Relaxed point defects in CaBiSe2F (P4/nmm)

Each is one defect in a periodic cell, named by the atoms that it adds and removes. Nearby atoms may have rearranged, and its site needn't be the most stable one. Unless it was free, the lattice is the bulk crystal's, which may come from another functional.

One interstitial H atom (Bi16Ca16F16HSe32, charge +1), loosely relaxed in r2SCAN+rVV10:
81
Lattice="8.0822 8.0822 0 -8.0822 8.0822 0 0 0 14.3769" pbc="T T T"
F 3.024 5.01 0.009
F -5.057 9.117 0.035
Ca 0.924 0.979 1.174
Ca -3.043 5.044 1.223
Ca 0.949 5.056 1.19
Ca -2.957 9.06 1.174
Ca 1.018 9.078 1.226
Ca 5.031 9.079 1.228
Ca -2.984 13.138 1.186
Ca 1.009 13.125 1.223
Se -1.024 3.016 2.503
Se 3.021 6.956 2.514
Se -1.019 7.058 2.516
Se -5.062 7.171 2.547
Se -1.018 11.101 2.501
Se 3.026 11.107 2.51
Se -1.021 15.141 2.512
Se 3.017 3.073 2.747
H -5.068 9.651 2.781
Bi -1.022 3.017 5.134
Bi -1.013 7.077 5.146
Bi 3.03 7.064 5.149
Bi 7.071 7.075 5.143
Bi -1.002 11.1 5.134
Bi 3.031 11.104 5.142
Bi -5.05 7.069 5.201
Bi 3.031 3.037 5.595
Se -3.027 5.049 5.679
Se 0.994 5.053 5.705
Se -7.08 9.083 5.705
Se -3.019 9.086 5.708
Se 1.016 9.086 5.672
Se 5.051 9.089 5.667
Se -3.018 13.14 5.709
Se 1.014 13.132 5.68
Se -1.022 3.029 8.607
Se -5.059 7.076 8.613
Se -1.019 7.068 8.604
Se 3.019 7.06 8.604
Se 7.057 7.069 8.604
Se -1.018 11.11 8.612
Se 3.021 11.112 8.58
Se 3.02 3.029 8.68
Bi -3.057 5.039 9.144
Bi 1.013 9.095 9.139
Bi 5.02 9.096 9.139
Bi 1.011 13.12 9.147
Bi 0.975 0.988 9.172
Bi 0.975 5.065 9.168
Bi 5.059 5.063 9.168
Bi -3.018 9.07 9.176
Se 1.007 1.012 11.81
Se -3.046 5.047 11.781
Se 1.01 5.032 11.799
Se -3.042 9.091 11.805
Se 1.017 9.081 11.773
Se 5.034 9.084 11.775
Se -3.043 13.118 11.8
Se 1.012 13.129 11.78
Ca -1.037 3.026 13.05
Ca -1.01 7.061 13.029
Ca 7.061 7.062 13.033
Ca -0.994 11.105 13.046
Ca -5.057 7.07 13.074
Ca 3.025 7.059 13.071
Ca -5.057 11.103 13.09
Ca 3.025 11.106 13.069
F -1.035 5.049 14.324
F -3.03 7.061 14.331
F 1.003 7.062 14.326
F 5.049 7.063 14.327
F -0.986 9.077 14.32
F 3.025 9.075 14.347
F 7.034 9.08 14.32
F 1.012 11.105 14.334
F 5.039 11.107 14.335
F -0.996 13.129 14.323
F 1 15.145 14.331
F 0.997 3.02 14.362
F -5.058 5.061 14.351
F -3.028 11.1 14.361

One interstitial H atom (Bi16Ca16F16HSe32, charge -1), loosely relaxed in r2SCAN+rVV10:
81
Lattice="8.0822 8.0822 0 -8.0822 8.0822 0 0 0 14.3769" pbc="T T T"
F -1.016 5.051 0.003
F 0.998 7.081 0.004
F 5.054 7.08 0.002
F -1.012 9.09 0.012
F 3.026 9.091 0.012
F 7.063 9.091 0.008
F 0.998 11.1 0.005
F 5.054 11.101 0.004
F -1.017 13.131 0.002
Ca -7.068 9.09 1.248
Ca -3.029 5.031 1.281
Ca 0.994 5.071 1.279
Ca 5.053 5.068 1.278
Ca -3.049 9.09 1.252
Ca 0.994 9.092 1.298
Ca 5.056 9.09 1.295
Ca 0.995 13.112 1.279
Se 3.019 3.114 2.451
Se -5.068 6.985 2.454
Se -0.996 3.013 2.578
Se -1.045 7.09 2.584
Se 3.024 7.084 2.557
Se 7.085 7.084 2.581
Se -1.045 11.096 2.587
Se 3.025 11.099 2.56
H -5.008 9.085 4.26
Bi -5.043 7.3 5.093
Bi -5.043 10.896 5.087
Bi -1.046 3.068 5.243
Bi 3.034 7.014 5.204
Bi 7.035 7.043 5.244
Bi -0.966 11.15 5.247
Bi 3.038 11.178 5.202
Bi -0.966 7.044 5.25
Se -3.036 5.125 5.749
Se 1.077 9.101 5.746
Se 5.002 9.093 5.739
Se -3.044 13.068 5.746
Se 1.049 13.211 5.743
Se 1.051 4.983 5.753
Se 0.805 1.022 5.988
Se -2.784 9.104 6.036
Se -1.026 3.042 8.701
Se -5.042 7.101 8.671
Se -0.983 7.062 8.707
Se 3.035 7.074 8.669
Se 7.054 7.058 8.696
Se -5.046 11.087 8.662
Se -0.978 11.135 8.709
Se 3.039 11.122 8.673
Bi 1.003 1.005 9.218
Bi 1.013 5.043 9.18
Bi 5.043 5.044 9.18
Bi -3.038 5.065 9.186
Bi -3.027 9.09 9.225
Bi 1.011 9.092 9.189
Bi 5.049 9.091 9.183
Bi 1.017 13.148 9.184
Se -3.039 5.043 11.824
Se 1.011 5.056 11.819
Se 5.044 5.051 11.818
Se 1.013 9.092 11.824
Se 5.042 9.092 11.82
Se 1.013 13.128 11.825
Se -7.072 9.089 11.864
Se -3.032 9.091 11.867
Ca -1.014 3.028 13.108
Ca 3.026 3.042 13.121
Ca -5.054 7.057 13.122
Ca -1.016 7.071 13.11
Ca 3.027 7.08 13.113
Ca 7.068 7.07 13.107
Ca -1.016 11.109 13.11
Ca 3.027 11.1 13.116
F 0.99 3.045 14.366
F 3.024 5.081 14.354
F -3.022 7.055 14.373
F -5.059 9.09 14.359
F -3.022 11.126 14.371
F 3.025 13.102 14.358
F 0.991 15.138 14.367

One interstitial H atom (Bi16Ca16F16HSe32, atomic moments summing to 0.6 μB), loosely relaxed in r2SCAN+rVV10:
81
Lattice="8.0822 8.0822 0 -8.0822 8.0822 0 0 0 14.3769" pbc="T T T"
F 0.999 3.036 0.018
F 3.026 5.048 0.025
F -1.015 5.051 0.01
F -3.026 7.063 0.013
F 1.003 7.074 0.013
F 5.05 7.072 0.012
F -5.058 9.092 0.022
F -1.008 9.09 0.013
F 3.026 9.09 0.024
F 7.059 9.091 0.014
F -3.029 11.116 0.018
F 1.004 11.106 0.011
F 5.05 11.107 0.01
F -1.016 13.132 0.009
F 3.026 13.129 0.014
F 0.997 15.146 0.011
Ca 0.99 1.006 1.26
Ca -3.025 5.036 1.275
Ca 0.988 5.063 1.277
Ca 5.062 5.061 1.277
Ca -3.024 9.087 1.26
Ca 1.005 9.091 1.29
Ca 5.045 9.09 1.289
Ca 0.992 13.118 1.273
Se 3.024 3.06 2.55
Se -5.061 7.013 2.519
Se -1.008 3.023 2.575
Se -1.031 7.082 2.578
Se 3.024 7.053 2.566
Se 7.074 7.078 2.574
Se -1.028 11.104 2.574
Se 3.025 11.116 2.565
H -5.023 9.142 3.847
Bi -1.034 3.05 5.221
Bi 3.025 7.043 5.205
Bi -0.966 7.059 5.224
Bi 7.052 7.057 5.22
Bi -5.053 7.186 5.167
Bi -5.055 11.018 5.217
Bi -0.963 11.134 5.221
Bi 3.029 11.149 5.202
Se 1.059 9.099 5.738
Se 5.026 9.09 5.731
Se 1.054 13.198 5.742
Se 1.045 4.998 5.757
Se -3.042 5.116 5.753
Se -3.041 13.084 5.755
Se 0.909 1.008 5.887
Se -2.901 9.094 5.9
Se -1.012 3.034 8.674
Se -5.039 7.091 8.669
Se -0.995 7.076 8.679
Se 3.035 7.069 8.668
Se 7.065 7.065 8.678
Se -5.046 11.098 8.665
Se -0.998 11.124 8.679
Se 3.042 11.125 8.673
Bi 0.996 1.008 9.218
Bi 1.003 5.049 9.199
Bi 5.049 5.048 9.201
Bi -3.029 5.057 9.2
Bi -3.023 9.094 9.225
Bi 1.007 9.097 9.197
Bi 5.051 9.092 9.2
Bi 1.006 13.139 9.197
Se 1.013 5.049 11.841
Se 5.042 5.046 11.84
Se -3.036 5.05 11.839
Se 1.014 9.092 11.837
Se 5.043 9.088 11.838
Se 1.012 13.137 11.839
Se 1.009 1.012 11.861
Se -3.034 9.092 11.863
Ca -1.017 3.03 13.113
Ca 3.027 3.033 13.13
Ca -5.054 7.067 13.129
Ca -1.01 7.07 13.111
Ca 3.027 7.072 13.127
Ca 7.064 7.07 13.111
Ca -1.011 11.111 13.113
Ca 3.027 11.108 13.123
